Tetragonal PdTl2BrCl5 from first principles

PdTl2BrCl5 was derived from PdTl2Cl6 (Fm-3m; itself a constructed crystal) by replacing 16.7% of the Cl by Br in an ordered pattern.

Method
We optimised the atoms and lattice with plane-wave HSE06 in VASP, keeping the symmetry. We then ran TASK (GPAW) and mTASK (VASP) on the result. For comparison we relaxed it with r2SCAN (VASP).

Computing times, on virtual CPUs of a shared Intel Xeon server
Method | k-points | One run
HSE06 (VASP) | 3×3×3 | not given
r2SCAN (VASP) | 4×4×4 | not given
TASK (GPAW) | 4×4×4 | 3.9 min on 2 CPUs
mTASK (VASP) | 4×4×4 | not given
HSE12 (VASP) | 3×3×3 | not given
One run is the wall time to compute the 9-atom cell from scratch, at fixed geometry with those k-points, plus any analysis of its bands, orbitals and charges, which differs between methods. Semilocal runs correct the energies, forces and stresses of HSE06 (VASP) for a coarse k-mesh, and a single run's time leaves them out.

Spin-orbit coupling is left out of the properties listed below, though the crystal holds Tl. The formation energy's elemental references include the Br2 molecule. mTASK is a more strongly nonlocal form of the meta-GGA TASK, made for the gaps of low-dimensional materials.

Structure
data_PdTl2BrCl5
_symmetry_space_group_name_H-M 'I4mm'
_symmetry_Int_Tables_number 107
_cell_length_a 7.114
_cell_length_b 7.114
_cell_length_c 10.051
_cell_angle_alpha 90
_cell_angle_beta 90
_cell_angle_gamma 90
loop_
_atom_site_label
_atom_site_fract_x
_atom_site_fract_y
_atom_site_fract_z
Br1 0 0 0.2411
Cl1 0 0 0.7663
Cl2 0.2703 0.2703 0.4986
Pd1 0 0 0.9978
Tl1 0 0.5 0.2502

Pd has 1 Br at 2.45 and 5 Cl at 2.31 to 2.33 Å.

Stability
At 0 K, PBEsol in the program GPAW finds a vibration that is very soft or unstable, though PBEsol in the program VASP finds no imaginary vibration at the zone centre.

Properties
Property | HSE06 | r2SCAN | TASK | mTASK
Band gap (eV) | 2.00 | 0.97 | 1.51 | 1.82
Formation energy (eV/atom) | −0.762 | −0.893 | n/a | n/a
Volume per atom (Å³) | 28.26 | 26.86 | n/a | n/a
Harmonic-mean electron mass (m_e) | n/a | 0.590 | n/a | 0.989
Harmonic-mean hole mass (m_e) | n/a | 1.17 | n/a | 1.49

In HSE06 the gap is indirect.